Relaxed surfaces of SmNbHfGeZr4O16 (P1)

Miller indices refer to the conventional cell with roughly a = 5.1 Å, b = 5.1 Å, c = 10.9 Å, alpha = 91.0°, beta = 94.0°, gamma = 91.0°. A slab's termination, or an adsorbate's site, needn't be the most stable one. Unless it was free, the lattice is the bulk crystal's, which may come from another functional.

A (001) slab (1 Ge, 1 Hf, 1 Nb, 16 O, 1 Sm and 4 Zr atoms), relaxed in r2SCAN with the first 8 atoms held:
24
Lattice="5.0897 0 0 0.2086 5.1148 0 0 0 25.3301" pbc="T T F"
Zr 2.617 2.523 11.271
Zr 5.268 5.071 11.286
O 4.141 1.534 12.254
O 1.109 3.523 12.283
O 1.491 1.042 12.936
O 3.76 4.011 12.94
Hf 5.159 2.52 13.83
Ge 2.738 5.094 13.913
O 1.286 1.247 7.723
O 3.939 3.801 7.725
Zr 5.159 2.525 8.687
Zr 2.717 5.084 8.7
O 3.838 1.257 9.588
O 1.388 3.793 9.601
O 1.332 1.199 10.342
O 3.899 3.85 10.342
O 3.678 1.043 14.755
O 1.597 4.036 14.776
O 1.104 1.624 15.534
O 4.16 3.448 15.542
Nb 2.627 2.539 16.337
Sm 5.287 5.091 16.565
O 3.438 1.343 17.449
O 1.809 3.71 17.468
